Relaxed structures: Fm-3m YP(100) on I4/mmm Rb2HgO2(001)

1 cell of YP(100) on 1 of Rb2HgO2(001), with [01-1] along [010]; the film is strained by +1.9% and +1.9% in the plane and −0.3% along its normal. The learned potential PET-MAD placed the film on the substrate, for up to three pairs of terminations. DFT then relaxed up to 6 Å on each side of the interface, with the rest of the substrate held and the rest of the film rigid, and the same atoms of each slab alone.

The interface (3 Hg, 6 O, 5 P, 6 Rb and 5 Y atoms), relaxed in r2SCAN+rVV10:
25
Lattice="4.0872 0 0 0 4.0872 0 0 0 46.08" pbc="T T F"
Rb 2.05 2.052 6.724
O 0.009 0.011 7.225
Hg 0.004 0.006 9.195
O 0 0 11.163
Rb 2.044 2.044 11.566
Rb 0 0 13.924
O 2.044 2.044 14.327
Hg 2.044 2.044 16.311
O 2.044 2.044 18.295
Rb 0 0 18.697
Rb 2.044 2.044 21.056
O 0 0.001 21.521
Hg 0.005 0.013 23.494
Rb 2.051 2.06 25.162
O 0.009 0.02 25.504
Y 0.009 0.022 27.92
P 2.053 2.066 28.094
P 0.01 0.024 30.816
Y 2.054 2.067 30.852
Y 0.011 0.024 33.659
P 2.054 2.068 33.659
P 0.007 0.026 36.467
Y 2.055 2.07 36.496
Y 0.01 0.028 39.206
P 2.055 2.07 39.325

The slab of I4/mmm Rb2HgO2(001) alone (3 Hg, 6 O and 6 Rb atoms), relaxed in r2SCAN+rVV10:
15
Lattice="4.0872 0 0 0 4.0872 0 0 0 33.6" pbc="T T F"
Rb 2.05 2.052 7.204
O 0.009 0.011 7.705
Hg 0.004 0.006 9.674
O 0 0 11.643
Rb 2.044 2.044 12.046
Rb 0 0 14.404
O 2.044 2.044 14.806
Hg 2.044 2.044 16.79
O 2.044 2.044 18.774
Rb 0 0 19.177
Rb 2.044 2.044 21.535
O 0.001 0.001 21.952
Hg 4.083 4.084 23.919
O 4.077 4.081 25.887
Rb 2.035 2.036 26.316

The strained slab of Fm-3m YP(100) alone (5 P and 5 Y atoms), relaxed in r2SCAN+rVV10:
10
Lattice="4.0872 0 0 0 4.0872 0 0 0 25.6" pbc="T T F"
P 2.056 2.077 7.126
Y 0.013 0.034 7.25
P 0.013 0.033 9.987
Y 2.057 2.076 9.968
Y 0.014 0.032 12.801
P 2.057 2.076 12.801
P 0.01 0.034 15.608
Y 2.058 2.078 15.638
Y 0.013 0.036 18.347
P 2.058 2.078 18.466
